Relaxed structures from a DFT study of these cases:
- (cyclopentadienyl)tris(dimethylamido)hafnium adsorbed on a full inhibitor layer of hexafluoroacetylacetone (enol) (bound by Hhfac → C5HO2F6* + ½ H2; 2.7 per nm²) on bare Cu(111)
- the reaction HfCp(NMe2)3 → C11H22HfN3* + H* (by C-H scission; HfCp(NMe2)3 = (cyclopentadienyl)tris(dimethylamido)hafnium) at a full inhibitor layer of hexafluoroacetylacetone (enol) (bound by Hhfac → C5HO2F6* + ½ H2; 2.7 per nm²) on bare Cu(111)
- the reaction [C5HF6O2]* + HfCp(NMe2)3 → NMe2* + [C5HF6O2]Hf(C5H5)(NMe2)2* (HfCp(NMe2)3 = (cyclopentadienyl)tris(dimethylamido)hafnium) at a full inhibitor layer of hexafluoroacetylacetone (enol) (bound by Hhfac → C5HO2F6* + ½ H2; 2.7 per nm²) on bare Cu(111)
- the reaction HfCp(NMe2)3 → Hf(C5H5)(NMe2)2* + NMe2* (HfCp(NMe2)3 = (cyclopentadienyl)tris(dimethylamido)hafnium) at a full inhibitor layer of hexafluoroacetylacetone (enol) (bound by Hhfac → C5HO2F6* + ½ H2; 2.7 per nm²) on bare Cu(111)
- (cyclopentadienyl)tris(dimethylamido)hafnium adsorbed on a full inhibitor layer of hexafluoroacetylacetone (enol) (bound by Hhfac → C5HO2F6* + ½ H2; 2.7 per nm²), less one molecule per cell, on bare Cu(111)
- the reaction HfCp(NMe2)3 → C11H22HfN3* + H* (by C-H scission; HfCp(NMe2)3 = (cyclopentadienyl)tris(dimethylamido)hafnium) at a full inhibitor layer of hexafluoroacetylacetone (enol) (bound by Hhfac → C5HO2F6* + ½ H2; 2.7 per nm²), less one molecule per cell, on bare Cu(111)
- the reaction [C5HF6O2]* + HfCp(NMe2)3 → NMe2* + [C5HF6O2]Hf(C5H5)(NMe2)2* (HfCp(NMe2)3 = (cyclopentadienyl)tris(dimethylamido)hafnium) at a full inhibitor layer of hexafluoroacetylacetone (enol) (bound by Hhfac → C5HO2F6* + ½ H2; 2.7 per nm²), less one molecule per cell, on bare Cu(111)
- the reaction HfCp(NMe2)3 → Hf(C5H5)(NMe2)2* + NMe2* (HfCp(NMe2)3 = (cyclopentadienyl)tris(dimethylamido)hafnium) at a full inhibitor layer of hexafluoroacetylacetone (enol) (bound by Hhfac → C5HO2F6* + ½ H2; 2.7 per nm²), less one molecule per cell, on bare Cu(111)

They can include metastable forms and reference structures, such as a clean host or a free molecule. Learned potentials proposed many of the starting structures, and made any amorphous part.

A slab (C15Cu108F18H3O6), relaxed in r2SCAN+rVV10 with the first 54 atoms held:
150
Lattice="13.0813 0 0 -6.5407 11.3288 0 0 0 25" pbc="T T F"
Cu 2.907 0 6
Cu 7.267 0 6
Cu 11.628 0 6
Cu 0.727 1.259 6
Cu 5.087 1.259 6
Cu 9.448 1.259 6
Cu -1.454 2.518 6
Cu 2.907 2.518 6
Cu 7.267 2.518 6
Cu 0.727 3.776 6
Cu 5.087 3.776 6
Cu 9.448 3.776 6
Cu -1.454 5.035 6
Cu 2.907 5.035 6
Cu 7.267 5.035 6
Cu -3.634 6.294 6
Cu 0.727 6.294 6
Cu 5.087 6.294 6
Cu -1.454 7.553 6
Cu 2.907 7.553 6
Cu 7.267 7.553 6
Cu -3.634 8.811 6
Cu 0.727 8.811 6
Cu 5.087 8.811 6
Cu -5.814 10.07 6
Cu -1.453 10.07 6
Cu 2.907 10.07 6
Cu 1.454 0 8.056
Cu 5.814 0 8.056
Cu 10.174 0 8.056
Cu -0.727 1.259 8.056
Cu 3.634 1.259 8.056
Cu 7.994 1.259 8.056
Cu 1.454 2.518 8.056
Cu 5.814 2.518 8.056
Cu 10.174 2.518 8.056
Cu -0.727 3.776 8.056
Cu 3.634 3.776 8.056
Cu 7.994 3.776 8.056
Cu -2.907 5.035 8.056
Cu 1.454 5.035 8.056
Cu 5.814 5.035 8.056
Cu -0.727 6.294 8.056
Cu 3.634 6.294 8.056
Cu 7.994 6.294 8.056
Cu -2.907 7.553 8.056
Cu 1.454 7.553 8.056
Cu 5.814 7.553 8.056
Cu -5.087 8.811 8.056
Cu -0.727 8.811 8.056
Cu 3.634 8.811 8.056
Cu -2.907 10.07 8.056
Cu 1.454 10.07 8.056
Cu 5.814 10.07 8.056
Cu 10.892 1.244 10.074
Cu 2.177 1.254 10.1
Cu 6.536 1.254 10.079
Cu -0.004 2.515 10.112
Cu 4.348 2.517 10.103
Cu 8.711 2.507 10.082
Cu 2.162 3.763 10.118
Cu 6.52 3.766 10.11
Cu 10.891 3.761 10.085
Cu 0 5.02 10.127
Cu 4.351 5.021 10.099
Cu 8.716 5.017 10.084
Cu -2.184 6.288 10.098
Cu 2.175 6.277 10.112
Cu 6.542 6.279 10.081
Cu -0.007 7.539 10.104
Cu 8.715 7.536 10.084
Cu 4.356 7.559 10.142
Cu -2.18 8.8 10.102
Cu 2.17 8.794 10.13
Cu 6.518 8.794 10.118
Cu 4.349 10.042 10.134
Cu -4.369 10.052 10.08
Cu -0.01 10.057 10.102
Cu -2.186 11.31 10.098
Cu 2.185 11.3 10.107
Cu 6.535 11.309 10.078
Cu 7.256 0.031 12.099
Cu 11.63 0.033 12.084
Cu 0.712 1.215 12.117
Cu 5.095 1.23 12.103
Cu 9.442 1.271 12.106
Cu 2.883 2.429 12.133
Cu 7.277 2.506 12.125
Cu 11.591 2.498 12.118
Cu 9.43 3.758 12.134
Cu -1.511 5.005 12.115
Cu 2.924 5.02 12.108
Cu 7.279 5.015 12.133
Cu 0.68 6.261 12.13
Cu 5.13 6.274 12.103
Cu 9.421 6.262 12.133
Cu -1.522 7.49 12.138
Cu 7.285 7.511 12.115
Cu -3.67 8.788 12.106
Cu 0.731 8.839 12.108
Cu -5.8 10.059 12.107
Cu -3.65 11.293 12.127
Cu 0.694 3.726 12.187
Cu 5.142 3.753 12.169
Cu 2.952 7.513 12.153
Cu -1.503 10.093 12.151
Cu 2.906 10.072 12.186
Cu 5.114 8.814 12.259
O 3.571 3.648 13.726
O -0.601 8.658 13.701
O 1.716 6.977 13.839
O 0.687 3.968 14.152
O 5.549 9.185 14.213
O 2.699 9.762 14.157
C 3.477 3.345 14.973
C -0.522 8.506 14.973
C 5.494 10.166 14.992
C 3.081 10.651 14.971
F 0.797 11.31 14.989
F 5.291 1.849 15.101
C 1.615 7.315 15.052
F 0.593 0.546 15.291
C 1.044 3.597 15.288
F 5.725 3.961 15.339
F 3.801 6.405 15.273
F -5.241 9.825 15.259
F -2.019 10.303 15.309
C 4.382 10.929 15.374
F -2.805 8.288 15.458
C 8.5 0.136 15.642
C 4.823 3.007 15.613
C 6.828 10.599 15.642
F 8.779 1.447 15.683
C 2.336 3.273 15.74
C 0.517 7.923 15.67
C -1.733 9.059 15.721
F -1.187 2.972 15.781
C 2.818 6.995 15.956
H 11.079 0.407 16.077
C -0.109 3.566 16.31
F 3.311 8.102 16.53
F -0.454 4.826 16.634
H 0.51 7.988 16.749
H 2.446 2.989 16.775
F 4.755 2.865 16.938
F 1.766 11.048 16.906
F 2.443 6.166 16.95
F -1.558 9.088 17.045
F 6.756 10.571 16.981
F 0.204 2.921 17.44

A slab (C26Cu108F18H26HfN3O6), relaxed in r2SCAN+rVV10 with the first 54 atoms held:
188
Lattice="13.0813 0 0 -6.5407 11.3288 0 0 0 27.5" pbc="T T F"
Cu 2.907 0 6
Cu 7.267 0 6
Cu 11.628 0 6
Cu 0.727 1.259 6
Cu 5.087 1.259 6
Cu 9.448 1.259 6
Cu -1.454 2.518 6
Cu 2.907 2.518 6
Cu 7.267 2.518 6
Cu 0.727 3.776 6
Cu 5.087 3.776 6
Cu 9.448 3.776 6
Cu -1.454 5.035 6
Cu 2.907 5.035 6
Cu 7.267 5.035 6
Cu -3.634 6.294 6
Cu 0.727 6.294 6
Cu 5.087 6.294 6
Cu -1.454 7.553 6
Cu 2.907 7.553 6
Cu 7.267 7.553 6
Cu -3.634 8.811 6
Cu 0.727 8.811 6
Cu 5.087 8.811 6
Cu -5.814 10.07 6
Cu -1.453 10.07 6
Cu 2.907 10.07 6
Cu 1.454 0 8.055
Cu 5.814 0 8.055
Cu 10.174 0 8.055
Cu -0.727 1.259 8.055
Cu 3.634 1.259 8.055
Cu 7.994 1.259 8.055
Cu 1.454 2.518 8.055
Cu 5.814 2.518 8.055
Cu 10.174 2.518 8.055
Cu -0.727 3.776 8.055
Cu 3.634 3.776 8.055
Cu 7.994 3.776 8.055
Cu -2.907 5.035 8.055
Cu 1.454 5.035 8.055
Cu 5.814 5.035 8.055
Cu -0.727 6.294 8.055
Cu 3.634 6.294 8.055
Cu 7.994 6.294 8.055
Cu -2.907 7.553 8.055
Cu 1.454 7.553 8.055
Cu 5.814 7.553 8.055
Cu -5.087 8.811 8.055
Cu -0.727 8.811 8.055
Cu 3.634 8.811 8.055
Cu -2.907 10.07 8.055
Cu 1.454 10.07 8.055
Cu 5.814 10.07 8.055
Cu 10.898 1.233 10.1
Cu 2.183 1.263 10.101
Cu 6.532 1.256 10.08
Cu -0.012 2.518 10.105
Cu 4.342 2.508 10.105
Cu 8.711 2.516 10.089
Cu 2.16 3.744 10.146
Cu 6.541 3.773 10.097
Cu 10.876 3.771 10.088
Cu 0.008 5.007 10.129
Cu 4.347 5.021 10.079
Cu 8.71 5.02 10.06
Cu -2.191 6.291 10.11
Cu 2.165 6.288 10.095
Cu 6.542 6.273 10.095
Cu -0.006 7.54 10.107
Cu 4.345 7.535 10.101
Cu 8.715 7.527 10.087
Cu -2.181 8.801 10.103
Cu 2.183 8.806 10.128
Cu 6.532 8.805 10.097
Cu -4.383 10.06 10.095
Cu -0.009 10.05 10.111
Cu 4.349 10.058 10.123
Cu -2.179 11.31 10.105
Cu 2.18 11.307 10.107
Cu 6.532 11.307 10.1
Cu 7.254 0.033 12.107
Cu 11.61 0.04 12.133
Cu 0.724 1.25 12.072
Cu 5.106 1.25 12.117
Cu 9.429 1.297 12.113
Cu 7.255 2.505 12.121
Cu 11.58 2.521 12.107
Cu 5.108 3.788 12.101
Cu -1.465 5.008 12.104
Cu 2.924 5.013 12.097
Cu 0.699 6.226 12.132
Cu 5.097 6.257 12.131
Cu -1.499 7.501 12.142
Cu 2.954 7.511 12.14
Cu 7.251 7.529 12.113
Cu 5.081 8.736 12.109
Cu -3.685 8.781 12.092
Cu 0.717 8.86 12.106
Cu -3.649 11.296 12.086
Cu 2.912 2.504 12.2
Cu 9.418 3.775 12.173
Cu 7.26 5.019 12.179
Cu 9.414 6.27 12.151
Cu -5.793 10.046 12.172
Cu -1.483 10.098 12.166
Cu 2.912 10.105 12.2
Cu 0.712 3.748 12.272
H 8.688 5.035 13.123
O 1.353 7.618 13.673
O 5.873 10.363 13.812
O -1.261 8.818 13.857
O 3.595 2.274 14.098
O 2.917 10.291 14.22
O 0.655 3 14.271
H 10.362 4.053 14.629
H -2.225 6.169 14.611
F 1.534 0.039 15.021
C 1.239 7.705 14.951
C -0.836 9.004 15.045
C 5.784 10.743 15.027
H -3.572 7.208 15.135
F 2.709 5.877 15.207
H 7.189 6.084 15.179
H 6.277 7.59 15.197
F -1.754 11.169 15.203
C 3.474 2.646 15.285
C 3.322 10.857 15.255
F 5.859 2.485 15.37
C 1.06 3.173 15.445
C 9.697 4.182 15.484
H 5.458 6.048 15.518
C -2.835 6.469 15.467
F 7.6 0.186 15.606
F 3.493 7.847 15.632
C 0.259 8.39 15.648
C 6.378 6.616 15.694
C 2.388 7.078 15.714
C 4.632 11.058 15.722
C -1.665 9.996 15.848
C -5.963 10.8 15.765
H 9.171 3.313 15.864
C 2.33 3.019 15.992
F -0.452 4.899 16.035
N 9.55 5.321 16.049
F -2.924 9.543 16.01
C 4.777 2.737 16.104
F 7.517 9.543 16.053
C 8.763 0 16.223
H -2.209 6.933 16.227
F -1.113 2.856 16.364
C -0.035 3.667 16.406
F 4.92 3.985 16.617
H 11.287 0.141 16.714
H 0.394 8.519 16.711
F 9.094 1.17 16.825
F 0.514 0.143 16.929
H 2.458 3.266 17.036
F 2.118 6.907 17.021
N 6.664 6.774 17.115
F -1.17 10.232 17.076
F 4.778 1.896 17.156
F 2.034 10.435 17.217
H 7.356 2.831 17.458
H 5.359 8.386 17.486
F 0.336 3.754 17.693
Hf 8.296 5.869 17.807
H 4.663 6.786 17.791
C 5.585 7.378 17.861
C 7.677 3.468 18.267
H 9.876 3.092 18.363
N -3.689 7.401 18.529
H -1.652 7.928 18.526
H 7.916 8.893 18.514
H -3.51 9.504 18.459
H -1.959 6.196 18.678
C 9.005 3.597 18.755
H 5.776 4.41 18.934
H 5.855 7.469 18.917
C -4.156 8.729 18.887
C -2.325 7.184 18.974
C 6.84 4.289 19.057
C 8.99 4.505 19.83
C 7.654 4.948 20.01
H -4.158 8.864 19.979
H -2.226 7.269 20.067
H 9.844 4.826 20.407
H 7.319 5.654 20.756

A slab (C26Cu108F18H26HfN3O6), relaxed in r2SCAN+rVV10 with the first 54 atoms held:
188
Lattice="13.0813 0 0 -6.5407 11.3288 0 0 0 27.5" pbc="T T F"
Cu 2.907 0 6
Cu 7.267 0 6
Cu 11.628 0 6
Cu 0.727 1.259 6
Cu 5.087 1.259 6
Cu 9.448 1.259 6
Cu -1.454 2.518 6
Cu 2.907 2.518 6
Cu 7.267 2.518 6
Cu 0.727 3.776 6
Cu 5.087 3.776 6
Cu 9.448 3.776 6
Cu -1.454 5.035 6
Cu 2.907 5.035 6
Cu 7.267 5.035 6
Cu -3.634 6.294 6
Cu 0.727 6.294 6
Cu 5.087 6.294 6
Cu -1.454 7.553 6
Cu 2.907 7.553 6
Cu 7.267 7.553 6
Cu -3.634 8.811 6
Cu 0.727 8.811 6
Cu 5.087 8.811 6
Cu -5.814 10.07 6
Cu -1.453 10.07 6
Cu 2.907 10.07 6
Cu 1.454 0 8.055
Cu 5.814 0 8.055
Cu 10.174 0 8.055
Cu -0.727 1.259 8.055
Cu 3.634 1.259 8.055
Cu 7.994 1.259 8.055
Cu 1.454 2.518 8.055
Cu 5.814 2.518 8.055
Cu 10.174 2.518 8.055
Cu -0.727 3.776 8.055
Cu 3.634 3.776 8.055
Cu 7.994 3.776 8.055
Cu -2.907 5.035 8.055
Cu 1.454 5.035 8.055
Cu 5.814 5.035 8.055
Cu -0.727 6.294 8.055
Cu 3.634 6.294 8.055
Cu 7.994 6.294 8.055
Cu -2.907 7.553 8.055
Cu 1.454 7.553 8.055
Cu 5.814 7.553 8.055
Cu -5.087 8.811 8.055
Cu -0.727 8.811 8.055
Cu 3.634 8.811 8.055
Cu -2.907 10.07 8.055
Cu 1.454 10.07 8.055
Cu 5.814 10.07 8.055
Cu 10.896 1.238 10.078
Cu 2.178 1.258 10.102
Cu 6.537 1.262 10.087
Cu -0.005 2.514 10.113
Cu 4.351 2.522 10.112
Cu 8.704 2.501 10.093
Cu 2.158 3.762 10.124
Cu 6.53 3.761 10.062
Cu 10.897 3.758 10.081
Cu 0.004 5.022 10.135
Cu 4.356 5.014 10.099
Cu 8.704 5.012 10.09
Cu -2.183 6.286 10.091
Cu 2.17 6.279 10.105
Cu 6.543 6.269 10.088
Cu -0.009 7.538 10.111
Cu 8.714 7.538 10.075
Cu 4.359 7.558 10.127
Cu -2.183 8.799 10.101
Cu 2.166 8.798 10.134
Cu 6.513 8.798 10.121
Cu -4.372 10.054 10.079
Cu -0.014 10.056 10.098
Cu -2.188 11.307 10.094
Cu 2.188 11.295 10.11
Cu 6.533 11.312 10.079
Cu 4.349 10.038 10.156
Cu 7.261 0.03 12.09
Cu 11.632 0.018 12.112
Cu 0.713 1.217 12.111
Cu 5.081 1.222 12.096
Cu 9.444 1.257 12.115
Cu 11.592 2.487 12.118
Cu 9.455 3.75 12.109
Cu -1.51 5.013 12.112
Cu 2.934 5.016 12.098
Cu 0.695 6.276 12.144
Cu 5.103 6.282 12.094
Cu 9.415 6.266 12.117
Cu -1.531 7.49 12.135
Cu 2.938 7.518 12.13
Cu 7.282 7.513 12.103
Cu -3.68 8.79 12.103
Cu 0.731 8.84 12.112
Cu -1.506 10.094 12.144
Cu 7.27 10.062 12.11
Cu -3.657 11.302 12.119
Cu 2.895 2.46 12.153
Cu 7.275 2.508 12.169
Cu 0.692 3.732 12.203
Cu 5.138 3.755 12.167
Cu 7.268 5.007 12.162
Cu 2.909 10.062 12.227
Cu 5.117 8.802 12.298
H 6.584 3.766 13.141
O -0.664 8.733 13.709
O 3.332 3.506 13.919
O 1.536 6.826 13.955
O 0.435 3.921 14.184
O 2.682 9.656 14.236
O 5.507 8.843 14.352
H 8.915 5.121 14.478
H 7.002 6.201 14.567
C -0.615 8.609 14.983
F 5.219 1.891 15.059
C 3.124 3.022 15.074
C 1.404 7.212 15.142
F -5.291 10.352 15.074
C 3.119 10.468 15.089
C 5.483 9.776 15.195
F -2.011 10.51 15.221
F 0.887 11.32 15.156
C 0.701 3.377 15.279
C 9.004 4.906 15.548
F 3.566 6.265 15.471
F -2.905 8.563 15.533
C 4.426 10.612 15.561
F -1.553 2.729 15.653
H 9.03 3.825 15.695
C 6.965 6.088 15.656
C 0.35 7.944 15.713
C -1.774 9.288 15.704
C 8.611 0.041 15.768
F 9.002 1.337 15.799
C 4.409 2.643 15.809
C 1.921 2.879 15.75
H 9.939 5.325 15.923
C 6.823 9.989 15.926
F 5.097 3.779 16.109
C 2.534 6.82 16.105
C -0.505 3.34 16.226
H 6.12 6.517 16.184
H 11.151 0.043 16.306
N 7.88 5.473 16.295
F -0.895 4.604 16.518
F 7.225 8.834 16.514
H 1.942 2.437 16.734
F 2.997 7.884 16.794
H 0.34 8.055 16.789
F 6.775 10.918 16.899
F 4.206 1.994 16.967
F 2.096 5.93 17.03
F -1.575 9.405 17.031
H 7.205 2.554 17.09
F 1.875 10.999 17.054
F -0.274 2.722 17.399
H -2.108 6.83 17.515
H -3.769 7.374 17.763
C 7.331 2.9 18.104
H 5.197 7.799 18.215
H 5.129 6.038 18.3
C -2.889 6.953 18.274
H 9.47 2.456 18.518
Hf 7.971 5.288 18.52
H 5.301 3.661 18.618
C 5.466 6.933 18.835
C 8.52 2.837 18.864
C 6.324 3.488 18.913
H -1.169 5.118 18.91
N -3.194 5.679 18.919
H -2.552 7.708 18.994
N 6.897 6.902 19.084
H 7.131 8.995 19.194
C -2.029 5.142 19.587
H 4.889 6.999 19.768
C 7.324 8.094 19.79
H -2.213 4.127 19.933
H 8.39 8.054 20.014
C 8.255 3.404 20.134
C 6.893 3.797 20.168
H -1.753 5.76 20.451
H 6.783 8.202 20.74
H 8.958 3.515 20.944
H 6.383 4.258 21.001

A slab (C15Cu108F18H3O6), relaxed in r2SCAN+rVV10 with the first 54 atoms held:
150
Lattice="13.0813 0 0 -6.5407 11.3288 0 0 0 25" pbc="T T F"
Cu 2.907 0 6
Cu 7.267 0 6
Cu 11.628 0 6
Cu 0.727 1.259 6
Cu 5.087 1.259 6
Cu 9.448 1.259 6
Cu -1.454 2.518 6
Cu 2.907 2.518 6
Cu 7.267 2.518 6
Cu 0.727 3.776 6
Cu 5.087 3.776 6
Cu 9.448 3.776 6
Cu -1.454 5.035 6
Cu 2.907 5.035 6
Cu 7.267 5.035 6
Cu -3.634 6.294 6
Cu 0.727 6.294 6
Cu 5.087 6.294 6
Cu -1.454 7.553 6
Cu 2.907 7.553 6
Cu 7.267 7.553 6
Cu -3.634 8.811 6
Cu 0.727 8.811 6
Cu 5.087 8.811 6
Cu -5.814 10.07 6
Cu -1.453 10.07 6
Cu 2.907 10.07 6
Cu 1.454 0 8.056
Cu 5.814 0 8.056
Cu 10.174 0 8.056
Cu -0.727 1.259 8.056
Cu 3.634 1.259 8.056
Cu 7.994 1.259 8.056
Cu 1.454 2.518 8.056
Cu 5.814 2.518 8.056
Cu 10.174 2.518 8.056
Cu -0.727 3.776 8.056
Cu 3.634 3.776 8.056
Cu 7.994 3.776 8.056
Cu -2.907 5.035 8.056
Cu 1.454 5.035 8.056
Cu 5.814 5.035 8.056
Cu -0.727 6.294 8.056
Cu 3.634 6.294 8.056
Cu 7.994 6.294 8.056
Cu -2.907 7.553 8.056
Cu 1.454 7.553 8.056
Cu 5.814 7.553 8.056
Cu -5.087 8.811 8.056
Cu -0.727 8.811 8.056
Cu 3.634 8.811 8.056
Cu -2.907 10.07 8.056
Cu 1.454 10.07 8.056
Cu 5.814 10.07 8.056
Cu 10.893 1.242 10.078
Cu 2.176 1.256 10.098
Cu 6.537 1.254 10.078
Cu -0.007 2.516 10.11
Cu 4.348 2.518 10.103
Cu 8.712 2.506 10.083
Cu 2.161 3.763 10.117
Cu 6.519 3.765 10.112
Cu 10.89 3.759 10.086
Cu -0.002 5.02 10.126
Cu 4.351 5.019 10.098
Cu 8.715 5.016 10.085
Cu -2.185 6.287 10.097
Cu 2.173 6.278 10.108
Cu 6.542 6.279 10.083
Cu -0.008 7.541 10.101
Cu 8.714 7.536 10.085
Cu 4.356 7.557 10.139
Cu -2.181 8.802 10.1
Cu 2.17 8.795 10.129
Cu 6.517 8.795 10.123
Cu 4.351 10.04 10.139
Cu -4.371 10.053 10.08
Cu -0.011 10.059 10.102
Cu -2.186 11.309 10.098
Cu 2.187 11.3 10.108
Cu 6.533 11.309 10.079
Cu 7.26 0.032 12.098
Cu 11.632 0.028 12.096
Cu 0.71 1.22 12.11
Cu 5.097 1.23 12.098
Cu 9.445 1.269 12.111
Cu 2.882 2.435 12.133
Cu 7.28 2.505 12.124
Cu 11.593 2.497 12.124
Cu 9.43 3.756 12.134
Cu -1.512 5.002 12.117
Cu 2.924 5.02 12.102
Cu 7.279 5.014 12.135
Cu 0.673 6.26 12.123
Cu 5.126 6.269 12.1
Cu 9.419 6.261 12.133
Cu -1.525 7.488 12.131
Cu 2.949 7.511 12.148
Cu 7.284 7.512 12.119
Cu -3.674 8.789 12.101
Cu 0.733 8.841 12.106
Cu -5.805 10.066 12.114
Cu -3.65 11.299 12.119
Cu 0.692 3.727 12.192
Cu 5.143 3.753 12.173
Cu -1.506 10.097 12.155
Cu 2.907 10.075 12.192
Cu 5.112 8.81 12.263
O 3.653 3.607 13.738
O -0.654 8.716 13.68
O 1.632 6.998 13.822
O 0.826 3.959 14.159
O 5.518 8.975 14.229
O 2.717 9.698 14.158
F -5.286 10.421 14.93
C 3.571 3.273 14.975
C 1.501 7.292 15.043
C -0.6 8.549 14.952
C 3.127 10.533 15.01
F 0.867 11.274 15.028
F 5.491 1.911 15.063
C 5.493 9.883 15.099
C 1.142 3.474 15.267
F 3.651 6.309 15.292
F -1.972 10.433 15.339
F 5.757 4.034 15.414
F -2.912 8.481 15.351
C 4.425 10.698 15.484
F 8.916 1.395 15.607
C 4.928 3.001 15.623
C 8.586 0.095 15.652
F -0.961 2.482 15.657
C 2.422 3.129 15.727
C 0.407 7.917 15.653
C -1.794 9.15 15.691
C 6.838 10.076 15.823
C 2.663 6.898 15.969
H 11.139 0.118 16.243
C -0.054 3.303 16.218
F -0.651 4.487 16.423
F 7.225 8.938 16.404
F 3.169 7.964 16.605
H 2.524 2.798 16.748
H 0.38 7.954 16.733
F -6.27 11.035 16.758
F 4.85 2.788 16.938
F 2.233 6.038 16.914
F 1.862 11.094 16.943
F -1.666 9.095 17.018
F 0.277 2.793 17.409

A slab (C26Cu108F18H26HfN3O6), relaxed in r2SCAN+rVV10 with the first 54 atoms held:
188
Lattice="13.0813 0 0 -6.5407 11.3288 0 0 0 27.5" pbc="T T F"
Cu 2.907 0 6
Cu 7.267 0 6
Cu 11.628 0 6
Cu 0.727 1.259 6
Cu 5.087 1.259 6
Cu 9.448 1.259 6
Cu -1.454 2.518 6
Cu 2.907 2.518 6
Cu 7.267 2.518 6
Cu 0.727 3.776 6
Cu 5.087 3.776 6
Cu 9.448 3.776 6
Cu -1.454 5.035 6
Cu 2.907 5.035 6
Cu 7.267 5.035 6
Cu -3.634 6.294 6
Cu 0.727 6.294 6
Cu 5.087 6.294 6
Cu -1.454 7.553 6
Cu 2.907 7.553 6
Cu 7.267 7.553 6
Cu -3.634 8.811 6
Cu 0.727 8.811 6
Cu 5.087 8.811 6
Cu -5.814 10.07 6
Cu -1.453 10.07 6
Cu 2.907 10.07 6
Cu 1.454 0 8.055
Cu 5.814 0 8.055
Cu 10.174 0 8.055
Cu -0.727 1.259 8.055
Cu 3.634 1.259 8.055
Cu 7.994 1.259 8.055
Cu 1.454 2.518 8.055
Cu 5.814 2.518 8.055
Cu 10.174 2.518 8.055
Cu -0.727 3.776 8.055
Cu 3.634 3.776 8.055
Cu 7.994 3.776 8.055
Cu -2.907 5.035 8.055
Cu 1.454 5.035 8.055
Cu 5.814 5.035 8.055
Cu -0.727 6.294 8.055
Cu 3.634 6.294 8.055
Cu 7.994 6.294 8.055
Cu -2.907 7.553 8.055
Cu 1.454 7.553 8.055
Cu 5.814 7.553 8.055
Cu -5.087 8.811 8.055
Cu -0.727 8.811 8.055
Cu 3.634 8.811 8.055
Cu -2.907 10.07 8.055
Cu 1.454 10.07 8.055
Cu 5.814 10.07 8.055
Cu 4.347 0.002 10.083
Cu 6.522 1.249 10.094
Cu 10.896 1.241 10.098
Cu 2.179 1.251 10.093
Cu -0.013 2.511 10.07
Cu 4.352 2.515 10.13
Cu 8.71 2.506 10.061
Cu -2.179 3.781 10.099
Cu 2.165 3.763 10.096
Cu 6.518 3.766 10.111
Cu -0.039 5.033 10.126
Cu 4.363 5.006 10.118
Cu 8.725 5.033 10.114
Cu -2.202 6.271 10.117
Cu 2.176 6.276 10.087
Cu 6.544 6.296 10.117
Cu 0.015 7.55 10.105
Cu 4.343 7.542 10.113
Cu -2.194 8.8 10.057
Cu 2.165 8.785 10.12
Cu 6.549 8.78 10.122
Cu 0.009 10.048 10.1
Cu -4.372 10.061 10.105
Cu 4.371 10.056 10.088
Cu 2.176 11.319 10.071
Cu 6.53 11.306 10.095
Cu 8.716 7.499 10.175
Cu -1.451 7.586 12.029
Cu 7.275 0.011 12.108
Cu 11.589 0.046 12.134
Cu 5.127 1.234 12.123
Cu 0.691 1.279 12.083
Cu 9.429 1.252 12.116
Cu 2.843 2.549 12.13
Cu 7.281 2.495 12.115
Cu 11.616 2.513 12.11
Cu 9.416 3.703 12.066
Cu 0.696 3.762 12.124
Cu 2.895 5.005 12.108
Cu 7.278 5.014 12.112
Cu 0.709 6.271 12.106
Cu 5.088 6.272 12.104
Cu -3.617 8.796 12.095
Cu 5.048 8.765 12.118
Cu -5.786 10.068 12.121
Cu -1.464 10.063 12.059
Cu 2.886 10.078 12.066
Cu -3.664 11.289 12.126
Cu 5.094 3.762 12.242
Cu 2.895 7.535 12.163
Cu 0.729 8.83 12.225
Cu -1.448 5.019 12.255
Cu 9.476 6.22 12.339
Cu 7.273 7.52 12.257
O 3.61 1.116 13.727
O 5.656 10.145 13.717
N -2.372 5.646 13.958
O 2.157 6.743 14.038
H -1.602 7.628 14.059
O 0.425 9.121 14.229
O 5.229 3.489 14.275
O 7.411 7.861 14.283
H 9.725 3.841 14.465
C -1.734 6.735 14.69
C 10.438 4.573 14.86
F 3.42 11.211 14.949
C 3.792 0.973 14.986
F 4.815 6.441 14.976
C 5.497 10.052 14.984
H 0.738 2.486 15.097
H -1.717 3.934 15.063
H -0.737 6.47 15.076
C 2.602 7.282 15.092
F -2.9 9.94 15.066
F -4.738 11.068 15.242
C 1.136 9.261 15.251
F 7.247 0.264 15.392
C 5.3 2.879 15.357
H 0.496 4.205 15.446
C 7.04 8.185 15.425
F 11.722 1.013 15.467
H -2.362 7.058 15.533
C -3.429 11.069 15.568
C 4.601 11.126 15.579
F 7.533 3.568 15.692
C 2.195 8.465 15.704
C 4.57 1.761 15.805
H 9.997 4.946 15.82
C 3.723 6.478 15.761
C 6.102 9.153 15.832
C 0.865 3.255 15.873
F 3.33 5.205 15.949
H 1.935 3.402 16.048
C 0.725 10.463 16.118
F 8.283 6.307 16.183
C 6.353 3.436 16.329
C 7.766 7.477 16.578
H 2.694 8.761 16.614
F -0.522 10.28 16.602
H 4.71 1.439 16.824
F 6.015 4.649 16.796
H 5.888 9.223 16.887
F 4.347 10.925 16.885
F -3.347 10.998 16.905
H 9.162 2.121 17.041
F 4.097 6.958 16.959
F -4.284 8.236 17.022
N 0.17 2.904 17.113
H 0.636 0.846 17.161
Hf -1.409 4.099 17.248
F 1.526 10.677 17.176
F 6.564 2.649 17.4
H -1.002 7.869 17.472
H 1.27 6.926 17.635
F 6.981 7.237 17.641
N -0.525 5.832 17.749
C 0.774 1.759 17.753
C 9.691 2.656 17.816
H 1.472 5.175 17.842
H 1.854 1.912 17.866
H 8.628 4.621 17.893
H -2.377 6.846 17.873
C 0.865 6.033 18.124
C -1.316 7.007 18.075
C 9.41 3.976 18.266
H 11.227 1.198 18.462
C 10.772 2.166 18.574
H 0.35 1.602 18.743
H -1.207 7.281 19.134
H 0.959 6.183 19.209
C 10.327 4.296 19.292
C 11.186 3.181 19.471
H -2.704 5.228 19.833
H -1.08 3.118 20.175
